Relaxed structures: amorphous La45Si35Al20 oxynitride with 32% N

A learned potential made each cell by melting and quenching, and DFT then relaxed it at 0 K.

A cell of the glass, with its volume free (Al8La19N19O40Si14), relaxed in r2SCAN+rVV10:
100
Lattice="11.3267 0 0 0 11.3267 0 0 0 11.3267" pbc="T T T"
O 1.314 0.361 0.153
Si 4.785 4.978 0.161
O 7.958 2.642 0.271
N 8.994 5.904 0.705
La 10.273 2.975 0.843
Si 9.917 10.08 0.878
N 6.25 4.548 0.972
N 3.624 5.864 1.018
Al 6.976 9.09 1.113
La 3.398 1.806 1.174
O 11.32 9.245 1.158
O 8.754 9.057 1.376
Si 6.887 3.062 1.466
Al 7.343 5.953 1.473
O 5.769 1.927 1.63
N 9.914 0.22 1.716
O 6.575 7.497 1.703
Al 0.439 0.355 1.783
O 1.106 5.485 1.783
O 4.051 10.939 2.138
O 0.651 2.06 2.244
La 10.548 7.121 2.196
La 2.71 8.933 2.153
Si 2.676 5.401 2.342
O 6.628 10.299 2.473
O 7.959 2.99 2.745
O 3.029 3.968 3.03
O 1.308 10.835 3.031
O 7.435 5.476 3.191
Si 5.167 10.509 3.264
O 2.859 6.579 3.512
O 4.689 8.971 3.657
La 8.499 0.017 3.755
Si 8.174 4.189 3.901
O 9.794 4.49 3.897
La 6.674 7.581 4.132
La 1.257 2.47 4.434
O 0.482 6.294 4.366
N 9.308 7.35 4.374
O 3.447 1.951 4.595
Al 0.859 10.201 4.625
N 1.902 8.725 4.65
Si 1.841 7.07 4.755
N 5.335 11.287 4.751
La 4.849 4.163 5.007
Al 10.245 5.865 5.006
O 7.835 9.495 5.056
N 10.4 9.95 5.129
N 7.402 3.809 5.322
Si 9.265 8.703 5.383
O 5.334 6.422 5.494
Si 4.379 1.062 5.579
O 9.469 0.997 5.812
N 0.907 0.325 5.863
La 3.936 9.343 6.142
O 1.288 3.976 6.198
O 2.349 6.517 6.223
Si 10.61 11.231 6.346
O 5.235 2.162 6.429
Al 8.312 4.49 6.729
N 9.952 5.388 6.708
O 3.516 0.326 6.805
Si 2.256 5.027 7.013
O 9.141 8.274 6.99
La 7.442 1.554 7.157
N 3.836 4.488 7.181
Al 1.726 0.096 7.551
O 7.494 5.853 7.688
Al 9.131 6.666 7.661
La 5.171 6.423 7.826
N 8.658 3.25 8.004
N 5.295 8.813 7.968
N 10.737 10.911 8.021
La 10.979 3.427 8.112
O 2.221 9.799 8.197
O 1.507 5.254 8.456
La 3.966 2.481 8.668
N 1.726 1.443 8.795
La 7.551 9.128 8.884
N 8.097 0.094 8.963
O 6.23 2.416 9.174
Si 9.757 0.172 9.311
O 9.213 6.998 9.402
La 7.506 4.222 9.771
La 0.636 9.057 9.862
La 4.107 9.802 9.887
N 10.503 1.515 10.095
O 10.302 4.625 10.133
O 5.352 5.666 10.095
Si 0.896 1.476 10.251
O 9.885 10.198 10.527
O 4.304 0.753 10.557
Si 9.902 6.142 10.633
La 1.772 5.266 10.78
N 6.38 9.644 10.842
La 6.635 0.719 10.852
O 11.302 6.93 10.927
O 1.197 2.948 10.994
O 3.937 3.643 10.959
O 2.498 8.659 11.075

A cell of the glass, with its volume free (Al8La18N18O40Si14), relaxed in r2SCAN+rVV10:
98
Lattice="11.223 0 0 0 11.223 0 0 0 11.223" pbc="T T T"
La 7.561 3.358 0.132
O 3.095 6.929 0.136
Si 8.677 6.36 0.303
O 7.127 5.822 0.373
N 7.049 9.649 0.499
Si 1.625 2.445 1.138
N 0.569 3.769 1.068
O 3.202 3.01 1.214
N 10.199 8.99 1.176
O 1.827 9.521 1.317
O 9.162 0.3 1.558
O 4.59 8.953 1.703
Al 8.544 9.787 1.665
La 2.441 5.499 1.751
N 9.135 6.601 1.904
Al 6.011 9.844 2.058
Si 10.42 7.655 2.261
N 8.018 3.573 2.399
O 1.477 1.605 2.525
O 0.46 6.633 2.453
Al 3.067 9.095 2.461
O 5.568 0.206 2.654
La 0.313 10.834 2.67
N 4.711 5.69 2.763
La 10.337 4.425 3.02
La 7.044 5.666 3.089
O 7.525 9.536 3.094
La 3.87 1.744 3.416
O 2.895 7.613 3.399
O 2.817 10.394 3.604
La 7.922 1.592 3.723
O 10.616 8.523 3.68
Si 4.277 6.804 3.93
O 1.532 4.823 4.208
O 5.37 7.825 4.612
O 9.779 2.936 4.665
O 9.172 6.137 4.689
O 9.449 0.024 4.829
O 5.85 1.732 4.754
N 0.799 0.004 5.041
La 1.067 7.132 4.987
O 3.665 3.383 5.157
La 5.521 10.472 5.235
Si 2.327 10.672 5.175
O 3.553 6.071 5.267
Si 2.677 4.621 5.368
La 9.055 8.797 5.51
O 3.511 0.443 5.618
O 6.923 5.079 5.626
O 2.414 9.126 5.852
Si 10.655 0.239 5.97
Si 8.441 5.555 6.05
Si 9.514 2.905 6.295
O 7.965 2.273 6.42
O 7.322 9.891 6.444
La 5.665 3.046 6.588
N 9.426 4.49 6.929
N 2.016 4.881 6.924
N 10.476 1.664 6.979
O 8.246 6.887 7.048
O 11.156 7.614 6.97
La 5.731 7.291 7.078
N 10.339 10.238 7.171
N 4.609 9.496 7.341
Si 3.002 9.001 7.458
O 5.8 0.975 7.789
O 4.734 5.264 7.802
La 8.27 0.346 7.873
Si 3.141 5.745 7.957
N 3.071 7.398 8.008
Al 0.27 9.058 7.978
O 2.379 2.224 8.446
Al 1.678 3.806 8.398
N 1.888 9.919 8.386
La 10.21 6.088 8.519
Al 5.279 10.675 8.482
La 0.598 0.784 8.897
O 0.131 3.932 9.198
O 6.909 10.002 9.205
O 2.747 4.903 9.362
O 5.959 7.503 9.489
O 0.003 8.363 9.661
La 3.902 2.011 10.205
Al 7.179 8.486 10.197
N 9.821 10.622 10.221
N 4.812 10.981 10.287
O 5.518 3.567 10.403
N 8.829 7.683 10.388
La 4.916 5.787 10.527
La 2.932 9.022 10.585
N 7.512 1.001 10.664
Si 10.065 8.973 10.662
Si 6.479 10.898 10.662
O 9.86 2.121 10.789
Al 10.763 3.683 10.822
O 9.497 5.025 10.831
Si 9.131 0.659 11.12
O 1.592 1.436 11.061

A cell of the glass, with its volume free (Al9La18N19O40Si14), relaxed in r2SCAN+rVV10:
100
Lattice="11.283 0 0 0 11.283 0 0 0 11.283" pbc="T T T"
O 10.259 0.279 0.224
N 7.04 3.605 0.165
La 3.041 6.136 0.232
O 8.55 6.501 0.26
Si 8.61 0.452 0.554
Al 0.16 10.135 0.587
N 5.51 6.556 0.691
Si 5.252 8.232 0.869
O 3.555 8.36 0.957
O 1.702 10.773 0.955
O 8.151 10.276 1.08
La 2.383 1.65 1.182
O 2.441 4.174 1.53
Si 7.316 2.949 1.709
La 5.811 0.09 1.771
N 8.188 1.475 1.782
O 10.618 9.234 1.829
O 11.143 4.843 2.12
O 1.806 6.61 2.318
O 5.854 2.615 2.419
N 5.661 8.87 2.409
O 8.212 4.116 2.488
Si 1.472 5.028 2.531
La 7.09 6.391 2.524
O 3.805 11.275 2.914
Al 9.803 4.345 3.187
La 3.263 8.609 3.39
N 1.823 1.694 3.548
La 11.083 7.581 3.462
La 9.222 10.781 3.484
La 4.168 3.611 3.699
O 7.91 8.479 3.68
O 5.302 5.628 3.799
O 1.853 4.639 4.025
O 9.348 5.906 3.958
Si 6.41 9.117 3.959
Si 2.876 0.529 4.183
N 6.765 10.759 4.294
N 10.32 3.159 4.384
O 8.034 1.675 4.798
Al 0.554 2.156 4.84
O 10.503 9.303 4.782
O 1.702 7.6 4.875
O 5.226 8.504 4.991
N 2.319 10.41 4.999
O 3.98 1.425 5.115
Si 8.984 2.905 5.341
N 10.978 0.623 5.503
Al 0.531 10.293 5.534
Si 7.206 0.465 5.576
Si 8.866 5.857 5.595
O 4.998 3.645 5.879
N 8.116 4.314 5.86
La 5.675 6.102 6.046
N 7.769 7.042 6.028
O 1.358 3.048 6.189
La 1.416 5.429 6.158
Si 4.711 2.132 6.424
N 10.336 6.183 6.421
O 6.117 1.189 6.552
O 8.391 11.076 6.552
La 9.139 8.598 6.933
La 3.16 9.206 6.922
Al 9.935 0.755 6.993
O 9.321 2.433 6.95
O 3.384 6.419 7.018
O 0.461 9.451 7.127
Al 8.307 3.742 7.63
N 4.031 2.028 7.925
Si 10.37 5.844 8.085
La 1.767 2.148 8.205
O 5.042 10.033 8.409
O 0.317 4.842 8.484
O 2.246 10.856 8.521
N 10.751 0.545 8.603
O 8.952 5.071 8.61
Si 3.693 6.661 8.619
N 5.251 7.365 8.576
Al 0.537 10.358 8.64
O 7.17 3.036 8.731
O 7.546 8.821 8.854
N 10.462 7.251 9.039
La 5.572 0.957 9.153
N 2.384 7.645 9.22
Si 5.911 8.82 9.161
O 3.935 5.288 9.498
Si 0.705 7.684 9.782
La 6.436 5.494 10.137
Al 10.756 1.453 10.174
N 0.359 9.332 10.219
Al 7.958 2.638 10.262
O 9.688 2.831 10.315
O 7.84 0.846 10.43
La 3.145 9.966 10.526
O 1.056 2.079 10.563
La 8.868 8.587 10.796
N 5.728 9.201 10.839
La 10.307 5.058 10.935
O 0.716 6.656 11.088
O 4.3 0.722 11.209

A cell of the glass, with its volume free (Al7La18N19O39Si15), relaxed in r2SCAN+rVV10:
98
Lattice="11.0953 0 0 0 11.0953 0 0 0 11.0953" pbc="T T T"
Al 4.998 1.229 0.031
O 7.644 10.248 0.098
Si 0.226 3.764 0.207
N 1.929 3.95 0.237
La 1.759 6.587 0.247
O 4.482 2.947 0.697
N 7.822 6.556 0.68
Al 9.676 6.574 0.659
La 6.727 3.525 1.07
N 10.61 5.061 1.069
O 1.953 8.682 1.165
O 2.507 0.763 1.265
O 8.647 1.512 1.281
O 0.104 2.42 1.291
Al 7.563 0.051 1.578
N 5.953 0.904 1.842
O 5.768 8.072 1.825
La 11.053 9.673 1.847
La 3.609 10.021 1.763
Si 6.829 6.828 2.041
O 10.06 7.529 2.11
Si 9.926 1.928 2.21
La 2.737 2.812 2.447
O 6.16 5.447 2.551
Al 10.493 4.712 2.862
O 8.055 10.204 2.975
O 10.455 0.686 3.081
O 9.538 3.239 3.118
O 7.777 7.36 3.349
O 5.103 2.933 3.366
Si 5.943 1.508 3.471
O 0.98 4.426 3.574
Si 9.412 7.345 3.578
O 1.677 10.051 3.669
O 1.876 6.899 4.005
O 9.749 5.819 4.058
La 6.088 9.116 4.109
N 5.06 0.34 4.438
O 10.03 8.555 4.437
N 2.351 1.633 4.543
N 7.302 1.712 4.62
Si 1.734 5.431 4.622
Si 1.633 0.129 4.809
La 5.456 4.939 4.82
La 9.11 10.899 4.878
O 3.081 4.62 5.01
Si 3.769 1.042 5.292
N 5.563 7.305 5.347
La 1.255 8.446 5.582
La 9.191 3.476 5.793
N 0.331 10.923 5.842
O 2.992 10.702 5.856
Al 6.138 1.203 5.982
O 7.602 9.377 5.975
O 0.943 5.541 6.101
O 7.331 4.753 6.155
N 4.482 2.062 6.483
O 0.138 2.446 6.556
La 7.893 6.851 6.947
Si 4.899 7.478 6.9
O 3.238 7.77 6.917
La 2.413 3.359 7.016
O 10.525 7.559 7.016
Si 0.384 0.94 7.142
Si 6.939 9.855 7.434
N 6.505 0.377 7.538
Si 0.055 6.09 7.454
N 5.227 5.984 7.68
N 9.912 5.054 7.773
N 5.603 8.836 7.785
O 1.851 1.162 7.886
N 8.552 2.682 7.958
O 10.537 0.355 8.325
La 3.936 10.92 8.252
La 6.353 3.453 8.355
O 1.226 6.477 8.544
O 8.147 9.588 8.535
Al 2.548 7.72 8.556
O 1.814 9.314 8.693
Si 9.471 3.818 8.919
O 3.678 4.336 9.021
La 10.518 9.045 9.058
O 7.736 6.985 9.205
Si 4.567 5.797 9.253
La 8.455 0.822 9.55
O 3.612 1.689 9.82
N 10.758 3.106 9.839
N 3.638 7.087 9.87
N 8.268 4.363 10.028
La 1.135 1.062 10.292
O 6.417 1.949 10.274
N 5.793 5.252 10.32
Si 7.412 5.77 10.254
La 6.28 8.66 10.367
Al 3.404 3.362 10.459
O 10.71 7.517 10.719
O 4.698 10.551 10.72
O 10.699 10.611 10.913

A cell of the glass, with its volume free (Al9La18N19O40Si14), relaxed in r2SCAN+rVV10:
100
Lattice="11.2136 0 0 0 11.2136 0 0 0 11.2136" pbc="T T T"
Al 9.077 3.95 0.114
La 7.669 1.315 0.248
O 10.64 4.877 0.34
N 1.89 3.593 0.469
O 10.323 7.743 0.573
Al 7.312 7.468 0.831
Al 2.752 8.893 0.776
La 10.509 10.066 0.805
N 5.421 7.694 0.939
O 3.959 10.124 0.954
La 2.537 0.9 1.078
O 7.648 9.252 1.072
Al 5.627 9.655 1.148
O 1.471 9.929 1.302
O 5.503 1.645 1.562
La 5.856 4.018 1.653
O 8.673 3.551 1.841
Si 2.458 4.263 1.924
N 3.767 5.36 1.903
O 9.132 0.472 1.973
O 7.961 6.523 2.14
Si 4.317 6.964 2.103
O 2.923 7.863 2.178
La 10.326 6.584 2.481
O 3.228 2.921 2.568
O 6.079 10.534 2.64
Si 5.507 0.825 2.986
O 10.401 8.971 2.99
O 1.313 4.685 3.153
La 9.887 2.268 3.282
N 1.306 1.081 3.466
O 5.101 6.977 3.542
La 8.398 10.147 3.629
O 6.825 1.486 3.817
N 4.098 0.811 3.885
Si 2.767 1.924 3.871
N 5.92 4.151 4.03
La 1.49 9.256 3.981
La 7.08 6.23 4.528
Si 6.693 2.884 4.747
La 3.789 5.241 4.787
Al 1.118 4.057 4.903
O 9.467 5.959 4.891
O 9.612 0.495 4.985
N 2.553 2.955 5.208
O 8.239 3.131 5.218
O 2.607 7.389 5.28
N 8.325 8.322 5.344
O 10.895 3.201 5.358
N 0.017 7.908 5.576
La 0.752 1.05 5.92
Si 9.663 7.347 5.862
O 2.178 10.359 5.931
O 6.747 10.441 5.897
O 5.972 2.207 6.11
O 1.177 5.387 6.078
Si 1.316 7.045 6.214
La 4.355 0.106 6.255
O 5.34 5.9 6.386
Si 7.586 9.209 6.575
La 8.243 1.051 6.737
La 9.685 4.365 7.04
N 9.262 6.739 7.453
O 8.732 9.983 7.476
O 6.717 8.292 7.606
O 2.432 1.06 7.69
Si 5.984 2.639 7.774
O 1.494 7.391 7.842
Si 5.122 5.351 7.9
N 7.562 3.289 8.032
N 4.734 3.728 8.028
O 10.399 0.835 8.201
N 5.849 1.065 8.39
Al 7.729 7.042 8.433
O 4.339 10.046 8.52
O 3.876 6.197 8.641
La 1.902 10.297 8.788
Al 9.796 10.44 8.781
N 6.475 5.763 8.853
La 2.853 2.744 9.081
N 0.482 3.456 9.221
Al 2.372 6.812 9.224
O 11.039 9.325 9.254
Si 7.409 4.381 9.372
Si 5.081 0.023 9.459
O 8.945 5.014 9.605
La 5.177 8.036 9.58
Al 10.937 1.834 9.673
La 10.481 7.009 9.711
O 3.822 0.785 10.193
O 1.358 5.812 10.165
N 7.749 7.885 10.161
O 2.731 8.215 10.305
N 8.82 10.717 10.253
O 0.899 0.699 10.409
Si 7.684 9.567 10.582
N 6.097 10.298 10.551
O 9.645 2.329 10.748
Si 0.745 4.336 10.675
N 7.153 3.718 10.892

A cell of the glass, with its volume free (Al8La19N19O40Si14), relaxed in r2SCAN+rVV10:
100
Lattice="11.2298 0 0 0 11.2298 0 0 0 11.2298" pbc="T T T"
O 8.513 8.097 0.036
O 1.695 6.29 0.065
La 3.312 8.082 0.205
La 5.189 0.202 0.286
La 9.134 2.745 0.307
O 0.405 3.905 0.271
La 1.298 0.039 0.635
O 5.959 8.33 0.75
La 7.115 6.171 1.018
O 3.4 10.326 1.441
N 9.393 5.428 1.535
La 4.101 3.666 1.578
O 8.747 0.741 1.821
O 1.953 2.255 1.833
Si 0.761 3.415 1.827
La 8.082 9.664 1.843
O 5.276 1.752 2.101
N 10.515 2.793 2.462
N 1.489 4.734 2.59
N 0.026 7.344 2.603
O 5.211 5.596 2.686
Si 9.747 6.543 2.822
O 0.365 0.11 2.866
Al 10.082 1.037 2.949
Al 9.396 4.169 2.938
N 2.918 7.252 2.858
O 8.348 7.429 2.929
O 7.703 3.764 3.078
Si 1.421 6.401 3.076
Si 4.342 6.691 3.571
La 4.498 9.849 3.551
O 9.529 9.866 3.77
La 6.643 1.903 3.956
O 5.461 7.813 3.991
La 2.277 1.175 4.161
O 3.353 3.639 4.237
N 9.731 5.451 4.241
O 7.096 10.636 4.174
Al 1.644 4.248 4.393
La 0.478 9.137 4.399
O 2.559 10.129 4.545
O 9.168 1.032 4.575
O 4.673 0.699 4.704
La 7.158 5.819 4.664
Si 8.6 10.675 4.803
N 1.226 5.989 4.855
O 0.833 2.832 4.96
O 4.182 6.014 5.114
Si 4.158 4.382 5.464
Si 10.796 6.076 5.489
N 5.721 3.859 5.563
N 10.533 7.688 5.877
La 10.191 2.648 6.296
O 0.372 11.139 6.303
O 8.783 10.257 6.375
Al 4.595 0.557 6.454
O 7.993 3.157 6.493
O 7.179 6.852 6.602
O 3.006 1.302 6.672
O 3.162 4.334 6.735
Si 6.446 3.216 6.949
N 10.706 5.082 6.909
O 5.954 1.601 7.052
Al 1.609 0.547 7.399
La 2.026 6.363 7.369
N 4.712 10.228 7.367
Al 10.3 10.521 7.354
La 5.462 7.863 7.591
La 9.157 7.551 7.757
O 9.626 0.762 8.143
O 0.835 1.986 8.07
N 6.049 3.91 8.477
N 2.568 8.441 8.453
N 10.852 9.26 8.541
La 7.248 0.057 8.575
Si 10.75 4.807 8.589
Si 3.549 9.909 8.592
La 3.086 2.971 8.654
O 7.24 8.956 8.666
O 4.301 5.984 8.869
N 2.143 10.909 8.921
O 9.998 3.376 8.992
N 1.171 4.806 9.042
Al 10.71 1.75 9.133
Si 1.198 9.368 9.183
O 9.978 5.998 9.403
Si 5.675 5.335 9.482
O 6.58 6.708 9.742
O 4.497 9.613 9.93
N 4.714 1.852 10.024
Si 6.011 2.933 9.971
O 7.378 2.039 10.162
Al 6.978 8.633 10.441
Si 1.557 4.804 10.683
O 10.781 1.283 10.777
O 2.923 3.967 10.846
O 7.189 10.424 10.818
N 5.882 4.387 10.949
N 1.183 9.121 10.903
La 10.756 7.351 11.21
